Relaxed surfaces of Ca3InO (Pm-3m)

Miller indices refer to the conventional cell with roughly a = 4.9 Å. A slab's termination, or an adsorbate's site, needn't be the most stable one. Unless it was free, the lattice is the bulk crystal's, which may come from another functional.

A (100) slab with H added as an adsorbate (Ca6HIn2O2), relaxed in RPBE with the first 5 atoms held:
11
Lattice="4.9597 0 0 0 4.9597 0 0 0 22.4596" pbc="T T F"
Ca 2.48 2.48 6.232
In 0 0 6.433
Ca 2.48 0 8.74
Ca 0 2.48 8.74
O 2.48 2.48 8.74
In 0 0 11.13
Ca 2.48 2.48 11.189
Ca 2.48 0 13.632
Ca 0 2.48 13.632
O 2.48 2.48 13.595
H 0 0 14.516

A (100) slab with H added as an adsorbate (Ca6HIn2O2), relaxed in RPBE with the first 5 atoms held:
11
Lattice="4.9597 0 0 0 4.9597 0 0 0 22.4596" pbc="T T F"
Ca 2.48 0 6.323
Ca 0 2.48 6.323
O 2.48 2.48 6.401
In 0 0 8.74
Ca 2.48 2.48 8.74
Ca 0 2.481 11.199
Ca 2.48 4.951 11.184
O 2.48 2.475 11.304
H 0.001 1.929 13.507
In 0.001 4.88 13.549
Ca 2.481 2.506 13.709
